Relaxed structures from a DFT study of gaseous Ta(OEt); name: ethoxotantalum

They can include metastable forms and fragments. An ion may have rearranged or come apart. Learned potentials proposed many of the starting structures.

The neutral form of Ta(OEt) (2 C, 5 H, 1 O and 1 Ta atoms, triplet), relaxed in ωB97X-D3(BJ):
9
pbc="F F F"
Ta -2.827 -1.288 0.097
C 1.01 -0.244 0.092
C -0.227 0.608 -0.119
O -1.396 -0.184 -0.035
H 1.068 -1.027 -0.667
H 0.986 -0.715 1.077
H 1.906 0.378 0.022
H -0.218 1.081 -1.105
H -0.302 1.391 0.639

The cation of Ta(OEt) (2 C, 5 H, 1 O and 1 Ta atoms, charge +1, quartet), relaxed in ωB97X-D3(BJ):
9
pbc="F F F"
Ta -2.829 -1.253 0.06
C 1.015 -0.252 0.076
C -0.208 0.615 -0.093
O -1.409 -0.21 -0.033
H 1.084 -0.996 -0.72
H 1.012 -0.753 1.045
H 1.901 0.385 0.024
H -0.246 1.112 -1.062
H -0.32 1.351 0.703

The anion of Ta(OEt) (2 C, 5 H, 1 O and 1 Ta atoms, charge -1, quartet), relaxed in ωB97X-D3(BJ):
9
pbc="F F F"
Ta -2.629 -1.53 0.169
C 1.054 -0.051 -0.144
C -0.352 0.466 0.136
O -1.311 -0.288 -0.553
H 1.143 -1.085 0.201
H 1.256 -0.033 -1.218
H 1.807 0.56 0.368
H -0.427 1.519 -0.179
H -0.54 0.443 1.22
